Relaxed crystal structures

CsIrAs (P4/nmm), relaxed in r2SCAN+rVV10:
{"group": "P4/nmm", "origin": 2, "cell": {"a": 4.053, "c": 12.09}, "sites": [["Cs", "2c", 0.25, 0.25, 0.2848], ["Ir", "2a", 0.75, 0.25, 0], ["As", "2c", 0.25, 0.25, 0.8863]]}

KIrAs (P4/nmm), relaxed in r2SCAN+rVV10:
{"group": "P4/nmm", "origin": 2, "cell": {"a": 4.026, "c": 10.321}, "sites": [["K", "2c", 0.25, 0.25, 0.3004], ["Ir", "2a", 0.75, 0.25, 0], ["As", "2c", 0.25, 0.25, 0.8648]]}

ThBiAs (P4/nmm), relaxed in r2SCAN+rVV10:
{"group": "P4/nmm", "origin": 2, "cell": {"a": 4.295, "c": 9.055}, "sites": [["Th", "2c", 0.25, 0.25, 0.3118], ["Bi", "2a", 0.75, 0.25, 0], ["As", "2c", 0.25, 0.25, 0.6373]]}

NaRuAs (P4/nmm), relaxed in PBE:
{"group": "P4/nmm", "origin": 2, "cell": {"a": 4.153, "c": 6.782}, "sites": [["Na", "2c", 0.25, 0.25, 0.3458], ["Ru", "2a", 0.75, 0.25, 0], ["As", "2c", 0.25, 0.25, 0.8056]]}

LiRuAs (P4/nmm), relaxed in PBE:
{"group": "P4/nmm", "origin": 2, "cell": {"a": 4.054, "c": 6.067}, "sites": [["Li", "2c", 0.25, 0.25, 0.33], ["Ru", "2a", 0.75, 0.25, 0], ["As", "2c", 0.25, 0.25, 0.7713]]}
